Relaxed structures from a DFT study of Ru(Me-amd)2(CO)2 adsorbed on Ru/Si-terminated CsCl-type RuSi(110)

They can include metastable forms and reference structures, such as a clean host or a free molecule. Learned potentials proposed many of the starting structures, and made any amorphous part.

A slab (C10H18N4O2Ru57Si56), relaxed in rev-vdW-DF2 with the first 56 atoms held:
147
Lattice="14.3579 0 0 -4.786 11.8446 0 0 0 27.5" pbc="T T F"
Si 3.59 0 6
Si 10.768 0 6
Ru 1.196 0.846 6
Ru 8.375 0.846 6
Si 5.982 1.692 6
Si 13.161 1.692 6
Ru 3.59 2.538 6
Ru 10.768 2.538 6
Si 1.196 3.384 6
Si 8.375 3.384 6
Ru -1.196 4.23 6
Ru 5.982 4.23 6
Si 3.59 5.076 6
Si 10.768 5.076 6
Ru 1.196 5.922 6
Ru 8.375 5.922 6
Si -1.196 6.768 6
Si 5.982 6.768 6
Ru 3.59 7.614 6
Ru 10.768 7.614 6
Si 1.197 8.46 6
Si 8.375 8.46 6
Ru -1.196 9.306 6
Ru 5.982 9.306 6
Si -3.59 10.152 6
Si 3.59 10.152 6
Ru 1.197 10.999 6
Ru 8.375 10.999 6
Si 0 0 8.072
Si 7.179 0 8.072
Ru 4.786 0.846 8.072
Ru 11.965 0.846 8.072
Si 2.393 1.692 8.072
Si 9.572 1.692 8.072
Ru 0 2.538 8.072
Ru 7.179 2.538 8.072
Si 4.786 3.384 8.072
Si 11.965 3.384 8.072
Ru 2.393 4.23 8.072
Ru 9.572 4.23 8.072
Si 0 5.076 8.072
Si 7.179 5.076 8.072
Ru -2.393 5.922 8.072
Ru 4.786 5.922 8.072
Si 2.393 6.768 8.072
Si 9.572 6.768 8.072
Ru 0 7.614 8.072
Ru 7.179 7.614 8.072
Si -2.393 8.46 8.072
Si 4.786 8.46 8.072
Ru 2.393 9.306 8.072
Ru 9.572 9.306 8.072
Si 0 10.152 8.072
Si 7.179 10.152 8.072
Ru -2.393 10.999 8.072
Ru 4.786 10.999 8.072
Ru 1.191 0.848 10.083
Ru 8.386 0.83 10.1
Ru 3.593 2.536 10.083
Ru 10.763 2.54 10.089
Ru -1.199 4.233 10.083
Ru 5.988 4.229 10.09
Ru 1.203 5.921 10.082
Ru 8.365 5.938 10.099
Ru 3.593 7.62 10.09
Ru 10.765 7.615 10.088
Ru -1.196 9.307 10.084
Ru 5.982 9.307 10.111
Ru 1.2 10.999 10.088
Ru 8.372 10.993 10.09
Si 3.588 0.002 10.182
Si 10.772 0.005 10.194
Si 5.979 1.692 10.187
Si 13.163 1.698 10.18
Si 1.197 3.384 10.185
Si 8.375 3.384 10.186
Si 3.588 5.071 10.18
Si 10.772 5.077 10.187
Si -1.195 6.767 10.182
Si 5.98 6.764 10.194
Si 1.193 8.456 10.177
Si 8.377 8.462 10.193
Si -3.586 10.157 10.177
Si 3.587 10.151 10.193
Ru 4.776 0.843 12.125
Ru 11.98 0.863 12.123
Ru -0.001 2.547 12.122
Ru 7.182 2.527 12.124
Ru 2.395 4.221 12.122
Ru 9.569 4.241 12.124
Ru -2.383 5.926 12.125
Ru 4.771 5.906 12.123
Ru 0.002 7.607 12.119
Ru 2.374 9.298 12.125
Ru 9.591 9.315 12.125
Ru -2.394 11.005 12.119
Si 9.592 6.772 12.245
Ru 7.173 7.616 12.164
Si 4.765 8.441 12.238
Si 7.201 10.172 12.238
Ru 4.792 10.996 12.166
Si 2.372 11.841 12.245
Si 0.018 0.023 12.294
Si 2.387 1.691 12.298
Si 9.585 1.712 12.262
Si 4.779 3.37 12.298
Si 11.972 3.399 12.298
Si 0.007 5.077 12.299
Si 7.166 5.057 12.264
Si 2.376 6.746 12.295
Si -2.368 8.471 12.293
Si -0.024 10.142 12.294
H 7.134 7.677 14.282
H 4.835 10.951 14.275
H 9.318 9.14 14.602
H 2.674 9.448 14.608
H 8.267 6.836 15.389
C 7.294 7.36 15.382
C 4.679 11.289 15.371
H 3.706 11.813 15.37
H 10.271 0.167 15.555
H 6.488 6.641 15.584
C 2.495 9.3 15.691
C 9.488 9.348 15.677
H 1.924 8.372 15.811
H 10.042 10.29 15.752
H 1.87 10.145 16.026
H 10.127 8.534 16.059
N 7.22 8.463 16.264
N 4.755 10.204 16.272
C 3.792 9.283 16.431
C 8.188 9.381 16.41
H 9.4 11.653 17.185
H 2.557 7.053 17.268
N 7.814 10.263 17.329
N 4.172 8.415 17.36
Ru 5.996 9.34 17.787
C 3.411 7.325 17.906
C 8.594 11.344 17.868
H 12.732 0.37 18.045
H 4.054 6.437 18.011
H 9.047 11.067 18.837
H 3.028 7.574 18.911
C 6.723 8.233 19.1
C 5.287 10.457 19.101
O 7.119 7.51 19.914
O 4.903 11.185 19.916

A slab (C10H18N4O2Ru57Si56), relaxed in rev-vdW-DF2 with the first 56 atoms held:
147
Lattice="14.3579 0 0 -4.786 11.8446 0 0 0 27.5" pbc="T T F"
Si 3.59 0 6
Si 10.768 0 6
Ru 1.196 0.846 6
Ru 8.375 0.846 6
Si 5.982 1.692 6
Si 13.161 1.692 6
Ru 3.59 2.538 6
Ru 10.768 2.538 6
Si 1.196 3.384 6
Si 8.375 3.384 6
Ru -1.196 4.23 6
Ru 5.982 4.23 6
Si 3.59 5.076 6
Si 10.768 5.076 6
Ru 1.196 5.922 6
Ru 8.375 5.922 6
Si -1.196 6.768 6
Si 5.982 6.768 6
Ru 3.59 7.614 6
Ru 10.768 7.614 6
Si 1.197 8.46 6
Si 8.375 8.46 6
Ru -1.196 9.306 6
Ru 5.982 9.306 6
Si -3.59 10.152 6
Si 3.59 10.152 6
Ru 1.197 10.999 6
Ru 8.375 10.999 6
Si 0 0 8.072
Si 7.179 0 8.072
Ru 4.786 0.846 8.072
Ru 11.965 0.846 8.072
Si 2.393 1.692 8.072
Si 9.572 1.692 8.072
Ru 0 2.538 8.072
Ru 7.179 2.538 8.072
Si 4.786 3.384 8.072
Si 11.965 3.384 8.072
Ru 2.393 4.23 8.072
Ru 9.572 4.23 8.072
Si 0 5.076 8.072
Si 7.179 5.076 8.072
Ru -2.393 5.922 8.072
Ru 4.786 5.922 8.072
Si 2.393 6.768 8.072
Si 9.572 6.768 8.072
Ru 0 7.614 8.072
Ru 7.179 7.614 8.072
Si -2.393 8.46 8.072
Si 4.786 8.46 8.072
Ru 2.393 9.306 8.072
Ru 9.572 9.306 8.072
Si 0 10.152 8.072
Si 7.179 10.152 8.072
Ru -2.393 10.999 8.072
Ru 4.786 10.999 8.072
Ru 1.196 0.845 10.083
Ru 8.373 0.85 10.107
Ru 3.589 2.541 10.086
Ru 10.766 2.534 10.087
Ru -1.201 4.231 10.082
Ru 5.994 4.214 10.096
Ru 1.198 5.92 10.084
Ru 8.371 5.926 10.091
Ru 3.594 7.612 10.087
Ru 10.766 7.616 10.085
Ru -1.194 9.307 10.082
Ru 5.974 9.32 10.099
Ru 1.202 10.999 10.087
Ru 8.374 10.996 10.087
Si 10.771 0.001 10.194
Si 5.976 1.689 10.19
Si 13.165 1.694 10.18
Si 1.195 3.385 10.184
Si 8.381 3.39 10.192
Si 3.588 5.075 10.186
Si 10.772 5.081 10.18
Si -1.196 6.769 10.186
Si 5.982 6.768 10.187
Si 1.194 8.456 10.18
Si 8.378 8.462 10.189
Si 3.589 10.15 10.193
Si -3.588 10.152 10.186
Si -1.2 11.841 10.178
Ru 4.769 0.835 12.12
Ru 11.983 0.85 12.124
Ru 0.001 2.544 12.12
Ru 2.385 4.231 12.126
Ru 9.589 4.245 12.122
Ru -2.392 5.928 12.124
Ru 4.79 5.91 12.124
Ru 0.001 7.614 12.123
Ru 7.174 7.626 12.127
Ru 2.384 9.285 12.122
Ru 9.581 9.306 12.127
Ru -2.39 10.998 12.122
Si 9.6 1.709 12.246
Ru 7.181 2.543 12.155
Ru 4.778 11.008 12.159
Si 2.364 11.819 12.234
Si 0.018 0.008 12.296
Si 2.381 1.686 12.302
Si 4.763 3.375 12.259
Si 11.98 3.4 12.297
Si -0.005 5.08 12.297
Si 7.189 5.095 12.262
Si 2.387 6.755 12.298
Si 9.577 6.778 12.3
Si 4.774 8.443 12.262
Si -2.384 8.463 12.292
Si -0.01 10.142 12.31
Si 7.197 10.161 12.261
H 7.282 2.579 14.169
H 4.73 11.004 14.377
H 6.822 1.192 15.194
C 7.019 2.273 15.252
H 4.54 9.57 15.437
C 4.93 10.6 15.428
H 6.078 2.803 15.476
H 6.027 10.572 15.52
O 12.006 2.296 15.646
H 8.125 5.627 16.029
H 2.506 9.533 15.974
N 8.08 2.551 16.133
H 6.566 4.792 16.083
C 11.058 2.01 16.249
H 1.237 10.732 16.275
N 4.364 11.427 16.431
C 7.5 4.953 16.638
C 2.136 10.262 16.704
C 8.222 3.662 16.872
C 3.169 11.301 17.024
Ru 9.559 1.464 17.22
H 7.266 5.466 17.58
H 1.826 9.725 17.613
N 9.129 3.434 17.814
N 7.819 0.428 17.923
H 5.995 1.494 18.013
H 10.725 4.749 18.22
C 6.589 0.76 18.591
C 10.684 0.829 18.564
C 9.755 4.429 18.644
H 9.124 5.324 18.763
H 1.17 11.718 18.759
O 11.36 0.473 19.435
H 6.809 1.213 19.568
H 9.953 4.01 19.641

A slab (C10H18N4O2Ru57Si56), relaxed in rev-vdW-DF2 with the first 56 atoms held:
147
Lattice="14.3579 0 0 -4.786 11.8446 0 0 0 27.5" pbc="T T F"
Si 3.59 0 6
Si 10.768 0 6
Ru 1.196 0.846 6
Ru 8.375 0.846 6
Si 5.982 1.692 6
Si 13.161 1.692 6
Ru 3.59 2.538 6
Ru 10.768 2.538 6
Si 1.196 3.384 6
Si 8.375 3.384 6
Ru -1.196 4.23 6
Ru 5.982 4.23 6
Si 3.59 5.076 6
Si 10.768 5.076 6
Ru 1.196 5.922 6
Ru 8.375 5.922 6
Si -1.196 6.768 6
Si 5.982 6.768 6
Ru 3.59 7.614 6
Ru 10.768 7.614 6
Si 1.197 8.46 6
Si 8.375 8.46 6
Ru -1.196 9.306 6
Ru 5.982 9.306 6
Si -3.59 10.152 6
Si 3.59 10.152 6
Ru 1.197 10.999 6
Ru 8.375 10.999 6
Si 0 0 8.072
Si 7.179 0 8.072
Ru 4.786 0.846 8.072
Ru 11.965 0.846 8.072
Si 2.393 1.692 8.072
Si 9.572 1.692 8.072
Ru 0 2.538 8.072
Ru 7.179 2.538 8.072
Si 4.786 3.384 8.072
Si 11.965 3.384 8.072
Ru 2.393 4.23 8.072
Ru 9.572 4.23 8.072
Si 0 5.076 8.072
Si 7.179 5.076 8.072
Ru -2.393 5.922 8.072
Ru 4.786 5.922 8.072
Si 2.393 6.768 8.072
Si 9.572 6.768 8.072
Ru 0 7.614 8.072
Ru 7.179 7.614 8.072
Si -2.393 8.46 8.072
Si 4.786 8.46 8.072
Ru 2.393 9.306 8.072
Ru 9.572 9.306 8.072
Si 0 10.152 8.072
Si 7.179 10.152 8.072
Ru -2.393 10.999 8.072
Ru 4.786 10.999 8.072
Ru 8.378 0.843 10.088
Ru 1.193 0.85 10.09
Ru 3.59 2.541 10.083
Ru 10.758 2.55 10.097
Ru -1.197 4.226 10.088
Ru 5.985 4.237 10.085
Ru 1.194 5.924 10.085
Ru 8.392 5.904 10.098
Ru 3.591 7.614 10.084
Ru 10.753 7.631 10.097
Ru -1.2 9.3 10.085
Ru 5.983 9.31 10.09
Ru 1.194 10.996 10.082
Ru 8.387 10.985 10.098
Si 3.591 0.002 10.18
Si 10.768 -0.001 10.188
Si 5.98 1.689 10.18
Si 13.161 1.692 10.188
Si 1.198 3.386 10.187
Si 8.371 3.375 10.19
Si 3.586 5.076 10.186
Si 10.776 5.075 10.189
Si -1.191 6.77 10.179
Si 5.977 6.769 10.179
Si 1.198 8.461 10.186
Si 8.37 8.462 10.193
Si -3.587 10.159 10.194
Si 3.588 10.151 10.186
Ru 4.786 0.846 12.121
Ru 11.968 0.841 12.124
Ru 0.004 2.546 12.129
Ru 7.162 2.531 12.12
Ru 2.392 4.23 12.124
Ru -2.386 5.939 12.116
Ru 4.775 5.925 12.124
Ru 0.01 7.615 12.125
Ru 7.172 7.594 12.119
Ru 2.394 9.308 12.123
Ru -2.378 11.007 12.121
Ru 4.78 10.994 12.129
Ru 9.584 4.212 12.158
Si 7.147 5.065 12.246
Si 9.574 6.774 12.22
Ru 9.568 9.315 12.163
Si 0.013 0.021 12.271
Si 2.403 1.698 12.302
Si 9.564 1.67 12.27
Si 4.773 3.376 12.298
Si 11.983 3.383 12.268
Si 0.006 5.086 12.295
Si 2.394 6.77 12.293
Si -2.367 8.472 12.259
Si 4.781 8.451 12.3
Si 7.16 10.146 12.27
Si 0.012 10.16 12.3
Si 2.383 11.84 12.302
H 9.593 4.401 14.172
H 9.62 9.047 14.308
H 8.489 5.526 15.016
C 9.161 4.677 15.211
H 6.917 7.966 15.428
C 9.806 9.328 15.406
H -3.526 9.722 15.43
H 8.562 3.796 15.503
H 9.096 10.145 15.622
O -0.843 7.127 15.703
H 11.152 2.365 15.887
N 10.178 5.031 16.116
C -1.842 6.959 16.265
N 9.672 8.22 16.279
C 7.175 8.294 16.45
H 7.167 9.395 16.441
H 9.639 2.358 16.809
C 10.69 2.687 16.836
C 8.53 7.785 16.834
C 10.773 4.176 16.963
H 6.394 7.948 17.135
Ru 10.885 6.765 17.158
H 11.191 2.171 17.662
N 8.82 6.845 17.726
N 11.417 4.872 17.889
H 8.051 4.922 18.044
H 6.845 6.224 18.19
C 7.897 5.962 18.384
C -2.865 7.91 18.492
H -0.976 4.652 18.599
C 12.347 4.381 18.871
H 12.298 3.288 18.983
O -2.488 8.573 19.366
H 8.063 5.976 19.473
H 12.133 4.836 19.85

A slab (C10H18N4O2Ru57Si56), relaxed in rev-vdW-DF2 with the first 56 atoms held:
147
Lattice="14.3579 0 0 -4.786 11.8446 0 0 0 27.5" pbc="T T F"
Si 3.59 0 6
Si 10.768 0 6
Ru 1.196 0.846 6
Ru 8.375 0.846 6
Si 5.982 1.692 6
Si 13.161 1.692 6
Ru 3.59 2.538 6
Ru 10.768 2.538 6
Si 1.196 3.384 6
Si 8.375 3.384 6
Ru -1.196 4.23 6
Ru 5.982 4.23 6
Si 3.59 5.076 6
Si 10.768 5.076 6
Ru 1.196 5.922 6
Ru 8.375 5.922 6
Si -1.196 6.768 6
Si 5.982 6.768 6
Ru 3.59 7.614 6
Ru 10.768 7.614 6
Si 1.197 8.46 6
Si 8.375 8.46 6
Ru -1.196 9.306 6
Ru 5.982 9.306 6
Si -3.59 10.152 6
Si 3.59 10.152 6
Ru 1.197 10.999 6
Ru 8.375 10.999 6
Si 0 0 8.072
Si 7.179 0 8.072
Ru 4.786 0.846 8.072
Ru 11.965 0.846 8.072
Si 2.393 1.692 8.072
Si 9.572 1.692 8.072
Ru 0 2.538 8.072
Ru 7.179 2.538 8.072
Si 4.786 3.384 8.072
Si 11.965 3.384 8.072
Ru 2.393 4.23 8.072
Ru 9.572 4.23 8.072
Si 0 5.076 8.072
Si 7.179 5.076 8.072
Ru -2.393 5.922 8.072
Ru 4.786 5.922 8.072
Si 2.393 6.768 8.072
Si 9.572 6.768 8.072
Ru 0 7.614 8.072
Ru 7.179 7.614 8.072
Si -2.393 8.46 8.072
Si 4.786 8.46 8.072
Ru 2.393 9.306 8.072
Ru 9.572 9.306 8.072
Si 0 10.152 8.072
Si 7.179 10.152 8.072
Ru -2.393 10.999 8.072
Ru 4.786 10.999 8.072
Ru 8.379 0.844 10.089
Ru 1.198 0.85 10.085
Ru 3.598 2.537 10.086
Ru 10.758 2.553 10.096
Ru -1.196 4.228 10.086
Ru 5.971 4.25 10.097
Ru 1.197 5.925 10.087
Ru 8.386 5.901 10.097
Ru 3.599 7.6 10.098
Ru 10.76 7.616 10.086
Ru -1.198 9.304 10.084
Ru 5.978 9.307 10.091
Ru 1.198 10.997 10.085
Ru 8.374 11 10.083
Si 10.771 0 10.187
Si 5.981 1.685 10.179
Si 13.162 1.691 10.187
Si 1.195 3.383 10.18
Si 8.373 3.378 10.187
Si 3.584 5.075 10.193
Si 10.777 5.079 10.19
Si -1.195 6.77 10.179
Si 5.983 6.774 10.193
Si 1.196 8.461 10.188
Si 8.376 8.467 10.179
Si -3.589 10.156 10.185
Si 3.588 10.152 10.188
Si -1.197 11.842 10.186
Ru 4.786 0.831 12.124
Ru 11.966 0.846 12.123
Ru 0.003 2.538 12.126
Ru 7.161 2.537 12.116
Ru 2.384 4.217 12.121
Ru -2.383 5.936 12.12
Ru -0.007 7.614 12.125
Ru 7.201 7.615 12.12
Ru 2.394 9.304 12.126
Ru 9.569 9.321 12.124
Ru -2.394 10.998 12.123
Ru 4.788 11 12.129
Ru 9.583 4.215 12.158
Si 7.171 5.077 12.219
Ru 4.777 5.931 12.163
Si 0.002 0.008 12.295
Si 2.388 1.682 12.298
Si 9.565 1.679 12.265
Si 4.768 3.363 12.256
Si 11.986 3.386 12.27
Si 0 5.075 12.307
Si 2.367 6.763 12.27
Si 9.594 6.796 12.252
Si -2.392 8.47 12.3
Si 4.8 8.473 12.268
Si -0.004 10.141 12.291
Si 7.183 10.155 12.303
Si 2.393 11.841 12.295
H 9.389 4.208 14.172
H 5.003 5.812 14.315
H 8.633 5.576 15.043
C 9.195 4.648 15.224
C 4.68 5.817 15.415
O 5.181 1.53 15.549
H 3.872 5.074 15.477
H 10.201 4.898 15.605
H 4.264 6.821 15.6
H 10.356 1.456 15.852
N 8.457 3.762 16.033
H 7.643 7.967 16.015
H 5.882 8.148 16.018
C 5.747 2.362 16.124
H 11.07 3.017 16.277
N 5.744 5.475 16.288
C 10.372 2.243 16.625
C 6.732 7.776 16.604
C 8.996 2.805 16.807
C 6.595 6.312 16.898
Ru 6.584 3.734 17.076
H 6.804 8.361 17.532
H 10.765 1.809 17.552
N 8.105 2.436 17.716
N 7.321 5.624 17.773
H 9.419 5.869 17.883
H 7.566 0.443 18.128
C 5.292 3.56 18.404
C 8.495 6.115 18.443
C 8.166 1.268 18.554
H 8.469 7.207 18.581
H 9.198 0.906 18.684
O 4.533 3.433 19.27
H 8.58 5.646 19.434
H 7.754 1.499 19.547
